Relaxed structures from a DFT study of these cases:
- RuO4 adsorbed on bare tetragonal W2N(001), of the β-Mo2N type
- the reaction RuO4 → RuO3* + O* on bare tetragonal W2N(001), of the β-Mo2N type

They can include metastable forms and reference structures, such as a clean host or a free molecule. Learned potentials proposed many of the starting structures, and made any amorphous part.

A slab (N32O4RuW64), relaxed in r2SCAN+rVV10 with the first 48 atoms held:
101
Lattice="12.1025 0 0 0 12.1025 0 0 0 25" pbc="T T F"
W 3.026 0 6
W 9.077 0 6
W 0 3.026 6
W 6.051 3.026 6
W 3.026 6.051 6
W 9.077 6.051 6
W 0 9.077 6
W 6.051 9.077 6
N 4.538 1.513 6.143
N 10.59 1.513 6.143
N 1.513 4.538 6.143
N 7.564 4.538 6.143
N 4.538 7.564 6.143
N 10.59 7.564 6.143
N 1.513 10.59 6.143
N 7.564 10.59 6.143
W 0 0 6.286
W 6.051 0 6.286
W 3.026 3.026 6.286
W 9.077 3.026 6.286
W 0 6.051 6.286
W 6.051 6.051 6.286
W 3.026 9.077 6.286
W 9.077 9.077 6.286
W 1.513 1.513 7.96
W 7.564 1.513 7.96
W 4.538 4.538 7.96
W 10.59 4.538 7.96
W 1.513 7.564 7.96
W 7.564 7.564 7.96
W 4.538 10.59 7.96
W 10.59 10.59 7.96
N 3.026 0 8.103
N 9.077 0 8.103
N 0 3.026 8.103
N 6.051 3.026 8.103
N 3.026 6.051 8.103
N 9.077 6.051 8.103
N 0 9.077 8.103
N 6.051 9.077 8.103
W 4.538 1.513 8.246
W 10.59 1.513 8.246
W 1.513 4.538 8.246
W 7.564 4.538 8.246
W 4.538 7.564 8.246
W 10.59 7.564 8.246
W 1.513 10.59 8.246
W 7.564 10.59 8.246
W 6.056 0.007 10.015
W 9.073 3.018 10.008
W 9.082 9.084 10.007
W 12.097 12.096 10.016
N 1.504 1.509 10.055
N 7.563 1.515 10.054
W 3.016 3.03 10.147
N 4.534 4.547 10.083
N 10.583 4.527 10.056
W 0.004 6.039 10.148
W 6.048 6.063 10.149
N 1.519 7.557 10.084
N 7.571 7.577 10.056
W 3.036 9.073 10.147
N 4.547 10.595 10.055
N 10.591 10.588 10.054
W 3.026 0.001 10.325
W 6.047 3.025 10.339
W 0.046 3.073 10.318
W 9.077 6.052 10.325
W 6.004 9.029 10.318
W 0.002 9.076 10.339
W 9.077 0 10.401
W 3.024 6.05 10.352
W 4.546 1.488 11.945
W 7.596 4.524 11.942
W 10.558 7.579 11.943
W 1.507 10.614 11.943
W 1.518 4.541 11.978
W 4.533 7.562 11.977
W 1.565 1.57 12.061
W 4.551 4.523 12.081
W 10.651 4.609 12.063
W 7.498 7.492 12.063
W 1.497 7.578 12.081
W 4.481 10.53 12.061
W 10.601 1.535 12.173
N 9.08 3.097 12.16
N 9.073 9.005 12.158
W 7.554 10.567 12.173
N 0.077 12.101 12.174
N 5.974 12.101 12.173
W 7.551 1.503 12.267
W 10.602 10.6 12.267
N 3.042 3.046 12.388
N 6.023 6.023 12.391
N 0.026 6.076 12.39
N 3.006 9.054 12.389
Ru 9.077 -0.001 13.898
O 10.482 1.412 14.003
O 7.67 10.689 14.003
O 7.651 1.426 14.068
O 10.502 10.674 14.068

A slab (N32O4RuW64), relaxed in r2SCAN+rVV10 with the first 48 atoms held:
101
Lattice="12.1025 0 0 0 12.1025 0 0 0 25" pbc="T T F"
W 3.026 0 6
W 9.077 0 6
W 0 3.026 6
W 6.051 3.026 6
W 3.026 6.051 6
W 9.077 6.051 6
W 0 9.077 6
W 6.051 9.077 6
N 4.538 1.513 6.143
N 10.59 1.513 6.143
N 1.513 4.538 6.143
N 7.564 4.538 6.143
N 4.538 7.564 6.143
N 10.59 7.564 6.143
N 1.513 10.59 6.143
N 7.564 10.59 6.143
W 0 0 6.286
W 6.051 0 6.286
W 3.026 3.026 6.286
W 9.077 3.026 6.286
W 0 6.051 6.286
W 6.051 6.051 6.286
W 3.026 9.077 6.286
W 9.077 9.077 6.286
W 1.513 1.513 7.96
W 7.564 1.513 7.96
W 4.538 4.538 7.96
W 10.59 4.538 7.96
W 1.513 7.564 7.96
W 7.564 7.564 7.96
W 4.538 10.59 7.96
W 10.59 10.59 7.96
N 3.026 0 8.103
N 9.077 0 8.103
N 0 3.026 8.103
N 6.051 3.026 8.103
N 3.026 6.051 8.103
N 9.077 6.051 8.103
N 0 9.077 8.103
N 6.051 9.077 8.103
W 4.538 1.513 8.246
W 10.59 1.513 8.246
W 1.513 4.538 8.246
W 7.564 4.538 8.246
W 4.538 7.564 8.246
W 10.59 7.564 8.246
W 1.513 10.59 8.246
W 7.564 10.59 8.246
W 2.989 3.062 9.837
W 6.088 12.066 9.837
N 1.512 1.523 10.134
N 7.565 1.503 10.133
W 9.102 3.048 10.12
N 4.528 4.54 10.134
N 10.604 4.553 10.062
W 6.074 6.077 10.121
W 12.086 6.068 10.132
N 1.498 7.55 10.062
N 7.579 7.578 10.061
W 3.003 9.051 10.12
W 9.092 9.062 10.131
N 4.549 10.589 10.133
N 10.576 10.575 10.061
W 12.077 12.08 10.121
W 9.077 0.039 10.34
W -0.001 2.985 10.34
W 6.158 3.133 10.319
W 9.075 6.049 10.344
W 3.066 6.052 10.34
W 0.003 9.079 10.344
W 6.012 9.077 10.34
W 2.919 11.996 10.32
W 4.538 1.513 11.73
N 3.007 3.044 11.875
W 1.536 4.516 11.885
W 7.541 10.613 11.886
N 6.07 12.084 11.876
W 10.59 1.513 11.98
W 7.599 4.573 11.98
W 4.538 7.564 11.98
W 10.589 7.564 11.977
W 1.478 10.555 11.98
W 10.639 4.548 12.068
W 1.503 7.516 12.068
W 7.574 7.611 12.067
W 10.543 10.58 12.068
W 1.603 1.388 12.3
W 7.472 1.638 12.3
N 9.094 3.046 12.34
W 4.664 4.448 12.3
N 6.072 6.069 12.341
N 3.005 9.06 12.341
W 4.413 10.681 12.3
N 12.085 12.082 12.341
N 12.095 6.059 12.36
N 9.084 9.069 12.359
O 2.411 1.429 13.909
O 6.665 1.594 13.909
O 4.621 3.64 13.909
O 4.458 11.489 13.909
Ru 4.538 1.514 13.998

A slab (N32O4RuW64), relaxed in r2SCAN+rVV10 with the first 48 atoms held:
101
Lattice="12.1025 0 0 0 12.1025 0 0 0 25" pbc="T T F"
W 3.026 0 6
W 9.077 0 6
W 0 3.026 6
W 6.051 3.026 6
W 3.026 6.051 6
W 9.077 6.051 6
W 0 9.077 6
W 6.051 9.077 6
N 4.538 1.513 6.143
N 10.59 1.513 6.143
N 1.513 4.538 6.143
N 7.564 4.538 6.143
N 4.538 7.564 6.143
N 10.59 7.564 6.143
N 1.513 10.59 6.143
N 7.564 10.59 6.143
W 0 0 6.286
W 6.051 0 6.286
W 3.026 3.026 6.286
W 9.077 3.026 6.286
W 0 6.051 6.286
W 6.051 6.051 6.286
W 3.026 9.077 6.286
W 9.077 9.077 6.286
W 1.513 1.513 7.96
W 7.564 1.513 7.96
W 4.538 4.538 7.96
W 10.59 4.538 7.96
W 1.513 7.564 7.96
W 7.564 7.564 7.96
W 4.538 10.59 7.96
W 10.59 10.59 7.96
N 3.026 0 8.103
N 9.077 0 8.103
N 0 3.026 8.103
N 6.051 3.026 8.103
N 3.026 6.051 8.103
N 9.077 6.051 8.103
N 0 9.077 8.103
N 6.051 9.077 8.103
W 4.538 1.513 8.246
W 10.59 1.513 8.246
W 1.513 4.538 8.246
W 7.564 4.538 8.246
W 4.538 7.564 8.246
W 10.59 7.564 8.246
W 1.513 10.59 8.246
W 7.564 10.59 8.246
W 3.022 3.032 9.931
N 1.513 1.515 10.105
N 7.555 1.524 10.062
W 9.086 3.016 10.137
N 4.513 4.518 10.134
N 10.591 4.531 10.054
W 6.065 6.069 10.132
W 12.094 6.072 10.089
N 1.519 7.553 10.056
N 7.565 7.56 10.068
W 3.017 9.069 10.135
W 9.081 9.084 10.096
N 4.533 10.579 10.057
N 10.577 10.581 10.061
W 6.092 12.079 10.104
W 12.067 12.078 10.111
W 12.043 2.944 10.328
W 9.107 6.075 10.328
W 6.075 9.107 10.327
W 12.096 9.061 10.331
W 2.949 12.052 10.318
W 9.061 12.101 10.333
W 6.056 3.091 10.375
W 3.076 6.059 10.374
N 2.819 2.766 11.938
W 4.551 1.473 12.014
W 10.553 1.506 11.976
W 7.642 4.512 11.952
W 10.581 7.569 11.971
W 4.517 7.659 11.955
W 1.513 10.568 11.968
W 7.571 10.579 11.974
W 4.545 10.662 12.049
W 7.542 1.511 12.061
W 10.634 4.528 12.052
W 1.469 4.611 12.125
W 1.524 7.554 12.057
W 7.634 7.631 12.062
W 10.552 10.544 12.062
W 1.321 1.345 12.243
W 4.805 4.861 12.292
N 12.044 6.13 12.301
N 6.134 12.058 12.336
N 9.098 3.017 12.373
N 6.238 6.229 12.379
N 3.025 9.116 12.364
N 9.091 9.092 12.375
N 11.959 11.966 12.394
O 4.443 1.794 13.821
Ru 3.136 3.344 13.817
O 1.649 1.841 13.948
O 1.665 4.707 13.955
O 4.558 4.686 14.098

A slab (N32O4RuW64), relaxed in r2SCAN+rVV10 with the first 48 atoms held:
101
Lattice="12.1025 0 0 0 12.1025 0 0 0 25" pbc="T T F"
W 3.026 0 6
W 9.077 0 6
W 0 3.026 6
W 6.051 3.026 6
W 3.026 6.051 6
W 9.077 6.051 6
W 0 9.077 6
W 6.051 9.077 6
N 4.538 1.513 6.143
N 10.59 1.513 6.143
N 1.513 4.538 6.143
N 7.564 4.538 6.143
N 4.538 7.564 6.143
N 10.59 7.564 6.143
N 1.513 10.59 6.143
N 7.564 10.59 6.143
W 0 0 6.286
W 6.051 0 6.286
W 3.026 3.026 6.286
W 9.077 3.026 6.286
W 0 6.051 6.286
W 6.051 6.051 6.286
W 3.026 9.077 6.286
W 9.077 9.077 6.286
W 1.513 1.513 7.96
W 7.564 1.513 7.96
W 4.538 4.538 7.96
W 10.59 4.538 7.96
W 1.513 7.564 7.96
W 7.564 7.564 7.96
W 4.538 10.59 7.96
W 10.59 10.59 7.96
N 3.026 0 8.103
N 9.077 0 8.103
N 0 3.026 8.103
N 6.051 3.026 8.103
N 3.026 6.051 8.103
N 9.077 6.051 8.103
N 0 9.077 8.103
N 6.051 9.077 8.103
W 4.538 1.513 8.246
W 10.59 1.513 8.246
W 1.513 4.538 8.246
W 7.564 4.538 8.246
W 4.538 7.564 8.246
W 10.59 7.564 8.246
W 1.513 10.59 8.246
W 7.564 10.59 8.246
W 9.086 3.04 10.009
W 9.068 9.08 10.013
N 1.514 1.518 10.067
N 7.552 1.52 10.068
W 3.025 3.039 10.136
N 10.593 4.526 10.06
N 4.545 4.552 10.085
W 0.019 6.028 10.143
W 6.045 6.066 10.15
N 1.516 7.551 10.083
N 7.567 7.584 10.061
W 3.031 9.073 10.14
N 4.533 10.585 10.061
N 10.591 10.576 10.099
W 6.047 12.083 10.067
W 12.096 12.087 10.125
W 9.075 0.066 10.333
W 0.028 3.049 10.345
W 6.061 2.999 10.345
W 9.071 6.058 10.314
W 6.015 9.032 10.329
W 0.014 9.101 10.347
W 3.01 12.079 10.334
W 3.019 6.038 10.352
W 4.528 1.483 11.945
W 7.601 4.547 11.933
W 10.561 7.561 11.934
W 1.532 4.52 11.977
W 4.535 7.56 11.982
W 1.508 10.576 11.981
W 7.663 10.612 11.987
W 1.554 1.494 12.068
W 10.58 1.574 12.069
N 9.08 3.094 12.142
W 4.546 4.493 12.086
W 10.619 4.691 12.066
W 7.48 7.456 12.07
W 1.492 7.578 12.084
N 9.083 8.987 12.103
W 4.528 10.532 12.067
W 10.542 10.759 12.142
W 7.569 1.495 12.248
N 6.017 12.081 12.225
N 0.073 12.095 12.326
N 3.024 3.007 12.378
N 5.995 5.998 12.394
N 0.057 6.071 12.391
N 3.023 9.056 12.373
O 9.094 11.021 13.565
O 10.574 1.56 13.955
O 7.694 1.348 14.066
Ru 9.274 0.43 14.817
O 9.424 0.082 16.426

A slab (N32O4RuW64), relaxed in r2SCAN+rVV10 with the first 48 atoms held:
101
Lattice="12.1025 0 0 0 12.1025 0 0 0 25" pbc="T T F"
W 3.026 0 6
W 9.077 0 6
W 0 3.026 6
W 6.051 3.026 6
W 3.026 6.051 6
W 9.077 6.051 6
W 0 9.077 6
W 6.051 9.077 6
N 4.538 1.513 6.143
N 10.59 1.513 6.143
N 1.513 4.538 6.143
N 7.564 4.538 6.143
N 4.538 7.564 6.143
N 10.59 7.564 6.143
N 1.513 10.59 6.143
N 7.564 10.59 6.143
W 0 0 6.286
W 6.051 0 6.286
W 3.026 3.026 6.286
W 9.077 3.026 6.286
W 0 6.051 6.286
W 6.051 6.051 6.286
W 3.026 9.077 6.286
W 9.077 9.077 6.286
W 1.513 1.513 7.96
W 7.564 1.513 7.96
W 4.538 4.538 7.96
W 10.59 4.538 7.96
W 1.513 7.564 7.96
W 7.564 7.564 7.96
W 4.538 10.59 7.96
W 10.59 10.59 7.96
N 3.026 0 8.103
N 9.077 0 8.103
N 0 3.026 8.103
N 6.051 3.026 8.103
N 3.026 6.051 8.103
N 9.077 6.051 8.103
N 0 9.077 8.103
N 6.051 9.077 8.103
W 4.538 1.513 8.246
W 10.59 1.513 8.246
W 1.513 4.538 8.246
W 7.564 4.538 8.246
W 4.538 7.564 8.246
W 10.59 7.564 8.246
W 1.513 10.59 8.246
W 7.564 10.59 8.246
W 3.023 3.022 9.995
W 9.068 3.026 9.953
W 6.061 6.056 10.045
W 6.06 12.096 10
N 1.527 1.519 10.057
N 10.566 4.533 10.06
N 4.533 4.556 10.078
N 1.509 7.567 10.093
N 7.568 7.575 10.063
N 4.538 10.604 10.061
N 10.6 10.597 10.088
W 0.012 12.085 10.15
N 7.563 1.508 10.171
W 12.096 6.058 10.15
W 3.023 9.081 10.152
W 9.079 9.08 10.15
W 0.005 3.036 10.305
W 6.026 3.029 10.349
W 9.14 6.111 10.318
W 6.062 9.087 10.332
W 2.971 12.049 10.323
W 3.047 6.028 10.351
W 12.101 9.074 10.355
W 9.026 12.101 10.367
W 10.607 1.548 11.923
W 1.518 4.495 11.936
W 7.594 4.543 11.937
W 4.589 7.533 11.948
W 4.457 1.462 12.024
N 9.19 3.031 12.015
W 10.603 7.57 11.983
W 1.503 10.569 11.972
W 7.531 10.619 11.972
W 1.367 1.449 12.058
N 2.942 3.003 12.122
W 10.717 4.62 12.063
W 1.545 7.541 12.092
W 7.623 7.612 12.065
W 4.477 10.469 12.066
W 10.543 10.604 12.087
N 6.048 12.055 12.128
N 6.062 6.05 12.197
W 7.387 1.743 12.334
W 4.597 4.412 12.287
N 0.051 6.103 12.401
N 3.003 9.029 12.398
N 9.088 9.082 12.384
N 12.064 12.03 12.394
O 7.396 3.278 13.61
O 4.333 1.371 13.896
O 4.831 4.077 14.035
Ru 5.951 2.298 14.44
O 6.481 1.571 15.853

A slab (N32O4RuW64, net moment 1.1 μB), relaxed in r2SCAN+rVV10 with the first 48 atoms held:
101
Lattice="12.1025 0 0 0 12.1025 0 0 0 25" pbc="T T F"
W 3.026 0 6
W 9.077 0 6
W 0 3.026 6
W 6.051 3.026 6
W 3.026 6.051 6
W 9.077 6.051 6
W 0 9.077 6
W 6.051 9.077 6
N 4.538 1.513 6.143
N 10.59 1.513 6.143
N 1.513 4.538 6.143
N 7.564 4.538 6.143
N 4.538 7.564 6.143
N 10.59 7.564 6.143
N 1.513 10.59 6.143
N 7.564 10.59 6.143
W 0 0 6.286
W 6.051 0 6.286
W 3.026 3.026 6.286
W 9.077 3.026 6.286
W 0 6.051 6.286
W 6.051 6.051 6.286
W 3.026 9.077 6.286
W 9.077 9.077 6.286
W 1.513 1.513 7.96
W 7.564 1.513 7.96
W 4.538 4.538 7.96
W 10.59 4.538 7.96
W 1.513 7.564 7.96
W 7.564 7.564 7.96
W 4.538 10.59 7.96
W 10.59 10.59 7.96
N 3.026 0 8.103
N 9.077 0 8.103
N 0 3.026 8.103
N 6.051 3.026 8.103
N 3.026 6.051 8.103
N 9.077 6.051 8.103
N 0 9.077 8.103
N 6.051 9.077 8.103
W 4.538 1.513 8.246
W 10.59 1.513 8.246
W 1.513 4.538 8.246
W 7.564 4.538 8.246
W 4.538 7.564 8.246
W 10.59 7.564 8.246
W 1.513 10.59 8.246
W 7.564 10.59 8.246
W 6.059 0.008 10.03
W 9.072 3.016 10.018
W 9.082 9.086 10.018
W 12.095 12.095 10.03
N 1.508 1.51 10.055
N 7.563 1.514 10.052
W 3.021 3.029 10.145
N 4.535 4.547 10.083
N 10.583 4.528 10.057
W 0.002 6.044 10.149
W 6.05 6.06 10.149
N 1.516 7.556 10.083
N 7.57 7.574 10.057
W 3.031 9.074 10.145
N 4.543 10.592 10.055
N 10.59 10.588 10.052
W 3.027 0.001 10.326
W 6.048 3.026 10.337
W 0.034 3.061 10.318
W 3.026 6.051 10.349
W 9.078 6.052 10.327
W 6.018 9.042 10.318
W 0.004 9.077 10.337
W 9.077 0 10.406
W 4.543 1.493 11.947
W 7.595 4.523 11.945
W 10.559 7.58 11.946
W 1.509 10.609 11.945
W 1.519 4.54 11.972
W 4.533 7.563 11.971
W 1.561 1.568 12.059
W 4.55 4.528 12.082
W 10.654 4.609 12.062
W 7.5 7.493 12.063
W 1.502 7.577 12.082
W 4.491 10.535 12.06
N 0.079 0 12.191
N 5.973 0.001 12.191
W 10.6 1.539 12.156
N 9.082 3.097 12.17
N 9.072 9.007 12.17
W 7.554 10.565 12.156
W 7.54 1.505 12.259
W 10.614 10.598 12.259
N 3.04 3.046 12.386
N 6.024 6.026 12.39
N 0.028 6.078 12.39
N 3.012 9.058 12.386
Ru 9.078 0 13.906
O 10.471 1.407 14.001
O 7.682 10.698 14.001
O 7.661 1.418 14.069
O 10.494 10.686 14.069
